Relaxed structures from a DFT study of Si3N4 (P63/m); β-Si3N4-type structure, in biaxial tension in (0001)

They can include metastable forms, forms that only their symmetry keeps from distorting, and reference structures, such as a clean host or a free molecule. Many lattices were held, and may come from another functional.

The crystal (Si3N4), relaxed in r2SCAN with its biaxial tensile strain held at 0.8% and its other strains free:
{"group": "P6_3/m", "cell": {"a": 7.664, "c": 2.896}, "sites": [["N", "2c", "1/3", "2/3", 0.25], ["N", "6h", 0.0313, 0.7008, 0.75], ["Si", "6h", 0.1764, 0.77, 0.25]]}

The crystal (Si3N4), relaxed in r2SCAN with its biaxial tensile strain held at 2% and its other strains free:
{"group": "P6_3/m", "cell": {"a": 7.755, "c": 2.884}, "sites": [["N", "2c", "1/3", "2/3", 0.25], ["N", "6h", 0.0315, 0.7008, 0.75], ["Si", "6h", 0.1777, 0.7708, 0.25]]}

The crystal (Si3N4), relaxed in r2SCAN with its biaxial tensile strain held at 4% and its other strains free:
{"group": "P6_3/m", "cell": {"a": 7.908, "c": 2.869}, "sites": [["N", "2c", "1/3", "2/3", 0.25], ["N", "6h", 0.0319, 0.7008, 0.75], ["Si", "6h", 0.1793, 0.7718, 0.25]]}

The crystal (Si3N4), relaxed in r2SCAN with its biaxial tensile strain held at 6% and its other strains free:
{"group": "P6_3/m", "cell": {"a": 8.06, "c": 2.857}, "sites": [["N", "2c", "1/3", "2/3", 0.25], ["N", "6h", 0.0325, 0.7011, 0.75], ["Si", "6h", 0.1804, 0.7724, 0.25]]}

The crystal (Si3N4), relaxed in r2SCAN with its biaxial tensile strain held at 8% and its other strains free:
{"group": "P6_3/m", "cell": {"a": 8.212, "c": 2.848}, "sites": [["N", "2c", "1/3", "2/3", 0.25], ["N", "6h", 0.0334, 0.7015, 0.75], ["Si", "6h", 0.1811, 0.7727, 0.25]]}

The crystal (Si3N4), relaxed in r2SCAN with its biaxial tensile strain held at 10% and its other strains free:
{"group": "P6_3/m", "cell": {"a": 8.364, "c": 2.841}, "sites": [["N", "2c", "1/3", "2/3", 0.25], ["N", "6h", 0.0351, 0.7022, 0.75], ["Si", "6h", 0.1813, 0.7723, 0.25]]}

The crystal (Si3N4), relaxed in r2SCAN with its biaxial tensile strain held at 12% and its other strains free:
{"group": "P6_3/m", "cell": {"a": 8.516, "c": 2.837}, "sites": [["N", "2c", "1/3", "2/3", 0.25], ["N", "6h", 0.0372, 0.7026, 0.75], ["Si", "6h", 0.181, 0.7709, 0.25]]}

The crystal (Si3N4), relaxed in r2SCAN with its biaxial tensile strain held at 14% and its other strains free:
{"group": "P6_3/m", "cell": {"a": 8.668, "c": 2.835}, "sites": [["N", "2c", "1/3", "2/3", 0.25], ["N", "6h", 0.0414, 0.7018, 0.75], ["Si", "6h", 0.18, 0.7656, 0.25]]}

The crystal (Si3N4), relaxed in r2SCAN with its biaxial tensile strain held at 16% and its other strains free:
{"group": "P6_3/m", "cell": {"a": 8.82, "c": 2.844}, "sites": [["N", "2c", "1/3", "2/3", 0.25], ["N", "6h", 0.0503, 0.6956, 0.75], ["Si", "6h", 0.1755, 0.7466, 0.25]]}

The crystal (Si3N4), relaxed in r2SCAN with its biaxial tensile strain held at 12.84% and its other strains free:
{"group": "P6_3/m", "cell": {"a": 8.58, "c": 2.835}, "sites": [["N", "2c", "1/3", "2/3", 0.25], ["N", "6h", 0.0388, 0.7021, 0.75], ["Si", "6h", 0.1807, 0.7688, 0.25]]}

The crystal (Si3N4), relaxed in PBEsol with its biaxial tensile strain held at 0.8% and its other strains free:
{"group": "P6_3/m", "cell": {"a": 7.69, "c": 2.902}, "sites": [["N", "2c", "1/3", "2/3", 0.25], ["N", "6h", 0.0297, 0.6995, 0.75], ["Si", "6h", 0.1751, 0.7683, 0.25]]}

The crystal (Si3N4), relaxed in PBEsol with its biaxial tensile strain held at 2% and its other strains free:
{"group": "P6_3/m", "cell": {"a": 7.781, "c": 2.89}, "sites": [["N", "2c", "1/3", "2/3", 0.25], ["N", "6h", 0.0301, 0.6995, 0.75], ["Si", "6h", 0.1766, 0.7694, 0.25]]}

The crystal (Si3N4), relaxed in PBEsol with its biaxial tensile strain held at 4% and its other strains free:
{"group": "P6_3/m", "cell": {"a": 7.934, "c": 2.873}, "sites": [["N", "2c", "1/3", "2/3", 0.25], ["N", "6h", 0.0307, 0.6997, 0.75], ["Si", "6h", 0.1786, 0.7707, 0.25]]}

The crystal (Si3N4), relaxed in PBEsol with its biaxial tensile strain held at 6% and its other strains free:
{"group": "P6_3/m", "cell": {"a": 8.087, "c": 2.86}, "sites": [["N", "2c", "1/3", "2/3", 0.25], ["N", "6h", 0.0315, 0.7001, 0.75], ["Si", "6h", 0.1799, 0.7716, 0.25]]}

The crystal (Si3N4), relaxed in PBEsol with its biaxial tensile strain held at 8% and its other strains free:
{"group": "P6_3/m", "cell": {"a": 8.239, "c": 2.85}, "sites": [["N", "2c", "1/3", "2/3", 0.25], ["N", "6h", 0.0326, 0.7007, 0.75], ["Si", "6h", 0.1809, 0.7721, 0.25]]}

The crystal (Si3N4), relaxed in PBEsol with its biaxial tensile strain held at 10% and its other strains free:
{"group": "P6_3/m", "cell": {"a": 8.392, "c": 2.842}, "sites": [["N", "2c", "1/3", "2/3", 0.25], ["N", "6h", 0.0339, 0.7013, 0.75], ["Si", "6h", 0.1812, 0.772, 0.25]]}

The crystal (Si3N4), relaxed in PBEsol with its biaxial tensile strain held at 12% and its other strains free:
{"group": "P6_3/m", "cell": {"a": 8.544, "c": 2.837}, "sites": [["N", "2c", "1/3", "2/3", 0.25], ["N", "6h", 0.036, 0.7021, 0.75], ["Si", "6h", 0.1814, 0.7714, 0.25]]}

The crystal (Si3N4), relaxed in PBEsol with its biaxial tensile strain held at 14% and its other strains free:
{"group": "P6_3/m", "cell": {"a": 8.697, "c": 2.834}, "sites": [["N", "2c", "1/3", "2/3", 0.25], ["N", "6h", 0.0397, 0.7014, 0.75], ["Si", "6h", 0.1802, 0.7666, 0.25]]}

The crystal (Si3N4), relaxed in PBEsol with its biaxial tensile strain held at 16% and its other strains free:
{"group": "P6_3/m", "cell": {"a": 8.849, "c": 2.842}, "sites": [["N", "2c", "1/3", "2/3", 0.25], ["N", "6h", 0.0477, 0.6958, 0.75], ["Si", "6h", 0.1772, 0.7508, 0.25]]}

The crystal (Si3N4), relaxed in PBEsol with its biaxial tensile strain held at 15% and its other strains free:
{"group": "P6_3/m", "cell": {"a": 8.773, "c": 2.834}, "sites": [["N", "2c", "1/3", "2/3", 0.25], ["N", "6h", 0.0427, 0.7, 0.75], ["Si", "6h", 0.1798, 0.7623, 0.25]]}

The crystal (Si3N4), relaxed in PBEsol with its biaxial tensile strain held at 13.08% and its other strains free:
{"group": "P6_3/m", "cell": {"a": 8.627, "c": 2.835}, "sites": [["N", "2c", "1/3", "2/3", 0.25], ["N", "6h", 0.0381, 0.7014, 0.75], ["Si", "6h", 0.181, 0.7687, 0.25]]}

The crystal (Si3N4), relaxed in RPBE with the lattice free:
{"group": "P6_3/m", "cell": {"a": 7.696, "c": 2.938}, "sites": [["N", "2c", "1/3", "2/3", 0.25], ["N", "6h", 0.0314, 0.7015, 0.75], ["Si", "6h", 0.1755, 0.7695, 0.25]]}

The crystal (Si3N4), relaxed in RPBE with its biaxial tensile strain held at 0.8% and its other strains free:
{"group": "P6_3/m", "cell": {"a": 7.758, "c": 2.929}, "sites": [["N", "2c", "1/3", "2/3", 0.25], ["N", "6h", 0.0315, 0.7014, 0.75], ["Si", "6h", 0.1765, 0.7702, 0.25]]}

The crystal (Si3N4), relaxed in RPBE with its biaxial tensile strain held at 2% and its other strains free:
{"group": "P6_3/m", "cell": {"a": 7.85, "c": 2.918}, "sites": [["N", "2c", "1/3", "2/3", 0.25], ["N", "6h", 0.0317, 0.7014, 0.75], ["Si", "6h", 0.1778, 0.771, 0.25]]}

The crystal (Si3N4), relaxed in RPBE with its biaxial tensile strain held at 4% and its other strains free:
{"group": "P6_3/m", "cell": {"a": 8.004, "c": 2.903}, "sites": [["N", "2c", "1/3", "2/3", 0.25], ["N", "6h", 0.0322, 0.7015, 0.75], ["Si", "6h", 0.1794, 0.772, 0.25]]}

The crystal (Si3N4), relaxed in RPBE with its biaxial tensile strain held at 6% and its other strains free:
{"group": "P6_3/m", "cell": {"a": 8.158, "c": 2.891}, "sites": [["N", "2c", "1/3", "2/3", 0.25], ["N", "6h", 0.0329, 0.7019, 0.75], ["Si", "6h", 0.1804, 0.7726, 0.25]]}

The crystal (Si3N4), relaxed in RPBE with its biaxial tensile strain held at 8% and its other strains free:
{"group": "P6_3/m", "cell": {"a": 8.312, "c": 2.882}, "sites": [["N", "2c", "1/3", "2/3", 0.25], ["N", "6h", 0.034, 0.7024, 0.75], ["Si", "6h", 0.181, 0.7728, 0.25]]}

The crystal (Si3N4), relaxed in RPBE with its biaxial tensile strain held at 10% and its other strains free:
{"group": "P6_3/m", "cell": {"a": 8.466, "c": 2.875}, "sites": [["N", "2c", "1/3", "2/3", 0.25], ["N", "6h", 0.0356, 0.7031, 0.75], ["Si", "6h", 0.1813, 0.7725, 0.25]]}

The crystal (Si3N4), relaxed in RPBE with its biaxial tensile strain held at 14% and its other strains free:
{"group": "P6_3/m", "cell": {"a": 8.774, "c": 2.868}, "sites": [["N", "2c", "1/3", "2/3", 0.25], ["N", "6h", 0.043, 0.7014, 0.75], ["Si", "6h", 0.1795, 0.7631, 0.25]]}

The crystal (Si3N4), relaxed in RPBE with its biaxial tensile strain held at 12% and its other strains free:
{"group": "P6_3/m", "cell": {"a": 8.62, "c": 2.87}, "sites": [["N", "2c", "1/3", "2/3", 0.25], ["N", "6h", 0.0385, 0.703, 0.75], ["Si", "6h", 0.1809, 0.7699, 0.25]]}
